Relaxed surfaces of Na4Sn2Ge3O12 (R-3c)

Miller indices refer to the conventional cell with roughly a = 9.3 Å, c = 22.2 Å. A slab's termination, or an adsorbate's site, needn't be the most stable one. Unless it was free, the lattice is the bulk crystal's, which may come from another functional.

A (01-12) slab (12 Ge, 16 Na, 48 O and 8 Sn atoms), relaxed in r2SCAN with the first 34 atoms held:
84
Lattice="9.1645 0 0 0 9.3234 0 0 0 27.8895" pbc="T T F"
O 1.072 0.953 11.849
O 3.82 1.769 11.75
O 8.402 2.893 11.75
O 5.654 3.709 11.849
Sn 2.905 0 12.069
Sn 7.488 4.662 12.069
Ge 1.617 6.015 12.575
Ge 6.2 7.97 12.575
O 9.056 5.788 12.651
O 6.275 6.225 12.705
O 1.692 7.76 12.705
O 4.474 8.197 12.651
Na 6.627 1.773 13.163
Na 2.044 2.888 13.163
O 2.561 5.272 13.849
O 7.144 8.713 13.849
Na 0.32 0 13.945
Na 4.903 4.662 13.945
O 2.662 0.61 14.04
O 7.244 4.052 14.04
Na 7.761 6.435 14.726
Na 3.179 7.55 14.726
O 5.332 1.126 15.239
O 8.113 1.563 15.185
O 3.531 3.099 15.185
O 0.75 3.536 15.239
Ge 3.606 1.353 15.315
Ge 8.188 3.308 15.315
Sn 6.9 0 15.821
Sn 2.318 4.662 15.821
O 4.152 5.615 16.04
O 8.734 8.37 16.04
O 1.403 6.43 16.139
O 5.986 7.555 16.139
Na 0.819 7.707 7.268
O 7.927 5.08 7.381
O 2.782 8.76 7.451
Na 7.276 3.209 8.414
Na 2.686 1.459 8.527
O 8.019 7.796 8.64
O 3.428 6.175 8.73
Ge 8.14 5.993 8.778
Ge 3.505 7.951 8.765
O 5.241 8.082 9.108
O 0.717 6.071 9.247
O 8.526 1.042 9.427
O 3.896 3.562 9.431
Sn 2.22 4.769 9.502
Sn 6.814 9.219 9.464
O 5.843 1.698 9.589
O 1.198 2.999 9.569
O 7.251 5.262 10.131
O 2.681 8.728 10.153
Na 5.022 5.858 10.448
Na 0.382 8.128 10.61
Ge 0.231 1.971 10.658
Ge 4.817 2.691 10.659
O 7.158 8.689 11.31
O 2.567 5.201 11.365
O 2.656 0.539 16.525
O 7.229 4.027 16.579
Ge 4.992 6.633 17.232
Ge 0.406 7.352 17.23
Na 4.841 3.467 17.279
Na 0.201 1.196 17.442
O 2.542 4.067 17.736
O 7.137 0.601 17.758
O 8.545 6.36 18.3
O 4.026 7.66 18.32
Sn 3.003 0.107 18.388
Sn 7.574 4.558 18.425
O 5.862 5.704 18.463
O 1.327 8.223 18.459
O 4.506 1.409 18.642
O 9.147 3.42 18.782
Ge 6.247 1.331 19.112
Ge 1.718 3.289 19.124
O 1.795 1.514 19.159
O 6.369 3.134 19.249
Na 2.537 6.121 19.362
Na 7.112 7.871 19.475
O 2.442 4.099 20.439
O 6.461 0.419 20.508
Na 4.404 3.045 20.622

A (01-12) slab (12 Ge, 16 Na, 48 O and 8 Sn atoms), relaxed in r2SCAN with the first 34 atoms held:
84
Lattice="9.1645 0 0 0 9.3234 0 0 0 27.7938" pbc="T T F"
O 5.494 5.615 11.849
O 8.242 6.43 11.75
O 3.66 7.555 11.75
O 0.911 8.37 11.849
Sn 2.745 0 12.069
Sn 7.327 4.662 12.069
Ge 6.039 1.353 12.575
Ge 1.457 3.308 12.575
O 4.313 1.126 12.651
O 1.532 1.563 12.705
O 6.114 3.099 12.705
O 8.896 3.536 12.651
Na 1.884 6.435 13.163
Na 6.466 7.55 13.163
O 6.983 0.61 13.849
O 2.401 4.052 13.849
Na 0.16 0 13.945
Na 4.742 4.662 13.945
O 7.084 5.272 14.04
O 2.502 8.713 14.04
Na 3.019 1.773 14.726
Na 7.601 2.888 14.726
O 0.589 5.788 15.239
O 3.371 6.225 15.185
O 7.953 7.76 15.185
O 5.172 8.197 15.239
Ge 8.028 6.015 15.315
Ge 3.446 7.97 15.315
Sn 6.74 0 15.821
Sn 2.158 4.662 15.821
O 8.574 0.953 16.04
O 3.991 3.709 16.04
O 5.825 1.769 16.139
O 1.243 2.893 16.139
O 2.623 0.509 7.398
Na 0.623 1.403 7.39
Na 5.205 3.259 7.39
O 7.205 4.153 7.398
Na 7.167 6.142 8.603
Na 2.585 7.843 8.603
O 5.136 1.229 8.73
Ge 3.352 1.321 8.714
O 7.902 1.546 8.652
O 3.32 3.116 8.652
Ge 7.934 3.341 8.714
O 0.554 3.433 8.73
Sn 6.647 0.088 9.398
Sn 2.064 4.574 9.398
O 3.773 5.727 9.407
O 8.355 8.258 9.407
O 1.044 6.343 9.561
O 5.626 7.642 9.561
O 2.584 0.588 10.123
O 7.166 4.074 10.123
Ge 4.655 6.631 10.669
Ge 0.073 7.354 10.669
Na 0.073 1.179 10.842
Na 4.655 3.482 10.842
O 6.931 0.687 11.228
O 2.348 3.975 11.228
O 7.059 5.148 16.467
O 2.477 8.837 16.467
Ge 0.241 1.975 17.244
Ge 4.823 2.686 17.244
Na 4.6 5.787 17.535
Na 0.018 8.198 17.535
O 2.414 5.237 17.736
O 6.996 8.749 17.736
O 3.815 1.681 18.301
O 8.397 2.98 18.301
O 1.138 1.05 18.441
O 5.721 3.612 18.441
Sn 7.425 4.791 18.361
O 8.983 6.006 18.363
O 4.4 7.979 18.363
Sn 2.842 9.195 18.361
Ge 1.462 6.002 19.053
O 6.264 6.221 19.138
O 1.682 7.764 19.138
Ge 6.045 7.983 19.053
Na 6.902 1.57 19.541
Na 2.319 3.092 19.541
O 1.656 5.005 20.406
O 6.239 8.98 20.406

A (10-14) slab (18 Ge, 24 Na, 72 O and 12 Sn atoms), relaxed in r2SCAN with the first 50 atoms held:
126
Lattice="9.3234 0 0 0 13.0734 0 0 0 28.4671" pbc="T T F"
O 5.304 2.485 11.788
O 4.019 9.022 11.788
O 4.052 6.353 11.895
O 5.272 12.889 11.895
O 8.713 6.159 11.991
O 0.61 12.696 11.991
O 8.681 3.49 12.098
O 0.643 10.027 12.098
Sn 0 1.587 12.283
Sn 0 8.124 12.283
Na 1.773 5.461 12.491
Na 7.55 11.997 12.491
O 6.225 4.994 12.832
O 3.099 11.53 12.832
Ge 7.97 4.862 12.904
Ge 1.353 11.399 12.904
O 1.769 1.884 13.205
O 7.555 8.42 13.205
O 3.709 4.123 13.431
O 5.615 10.66 13.431
O 8.197 0.967 13.836
O 1.126 7.504 13.836
Ge 2.707 2.931 14.234
Na 5.777 2.931 14.234
Na 4.662 6.2 14.234
Na 3.547 9.468 14.234
Ge 6.616 9.468 14.234
Na 4.662 12.736 14.234
O 8.197 4.896 14.631
O 1.126 11.432 14.631
O 3.709 1.739 15.036
O 5.615 8.276 15.036
O 1.769 3.979 15.262
O 7.555 10.516 15.262
O 6.225 0.869 15.635
Ge 7.97 1.001 15.564
O 3.099 7.406 15.635
Ge 1.353 7.538 15.564
Na 1.773 0.402 15.976
Na 7.55 6.939 15.976
Sn 0 4.275 16.184
Sn 0 10.812 16.184
O 8.681 2.373 16.369
O 0.643 8.91 16.369
O 0.61 6.24 16.476
O 8.713 12.777 16.476
O 5.272 6.047 16.572
O 4.052 12.583 16.572
O 5.304 3.378 16.679
O 4.019 9.914 16.679
O 4.956 3.403 7.308
O 4.94 6.309 7.332
O 4.368 9.939 7.308
O 4.383 12.846 7.332
Sn 4.54 1.628 8.068
Ge 5.735 4.85 8.149
Sn 4.784 8.164 8.068
Ge 3.588 11.386 8.149
O 7.408 4.789 8.308
O 1.915 11.326 8.308
Na 2.855 5.502 8.471
Na 6.468 12.039 8.471
O 1.101 4.11 8.728
O 8.223 10.646 8.728
O 6.069 1.218 9.241
Na 8.308 2.929 9.224
O 3.255 7.754 9.241
Na 1.015 9.465 9.224
O 3.051 1.781 9.271
O 6.272 8.318 9.271
Na 8.962 5.936 9.606
Na 0.361 12.473 9.606
O 4.909 4.918 9.698
O 4.414 11.455 9.698
Ge 1.869 3.03 9.806
Ge 7.455 9.567 9.806
O 0.768 1.806 10.401
O 8.555 8.343 10.401
Ge 6.077 1.122 11.037
O 2.676 3.956 11.035
Ge 3.246 7.659 11.037
O 6.648 10.492 11.035
O 7.769 0.859 11.135
O 1.554 7.395 11.135
Na 2.961 0.682 11.535
Na 6.362 7.219 11.535
Sn 4.583 4.37 11.601
Sn 4.74 10.906 11.601
Sn 4.583 1.493 16.866
Na 2.961 5.181 16.932
Sn 4.74 8.03 16.866
Na 6.362 11.717 16.932
O 7.769 5.004 17.332
O 1.554 11.541 17.332
O 2.676 1.907 17.432
Ge 6.077 4.741 17.43
O 6.648 8.444 17.432
Ge 3.246 11.277 17.43
O 0.768 4.057 18.066
O 8.555 10.594 18.066
Ge 1.869 2.833 18.661
Ge 7.455 9.369 18.661
O 4.909 0.944 18.769
O 4.414 7.481 18.769
Na 0.361 6.463 18.862
Na 8.962 13 18.862
Na 8.308 2.934 19.243
O 3.051 4.081 19.197
O 6.069 4.645 19.226
Na 1.015 9.471 19.243
O 6.272 10.618 19.197
O 3.255 11.182 19.226
O 1.101 1.753 19.739
O 8.223 8.29 19.739
Na 2.855 0.361 19.996
Na 6.468 6.897 19.996
O 7.408 1.074 20.159
O 1.915 7.61 20.159
Ge 5.735 1.013 20.318
Ge 3.588 7.55 20.318
Sn 4.54 4.235 20.399
Sn 4.784 10.772 20.399
O 4.383 6.09 21.135
O 4.94 12.627 21.135
O 4.956 2.46 21.16
O 4.368 8.997 21.16
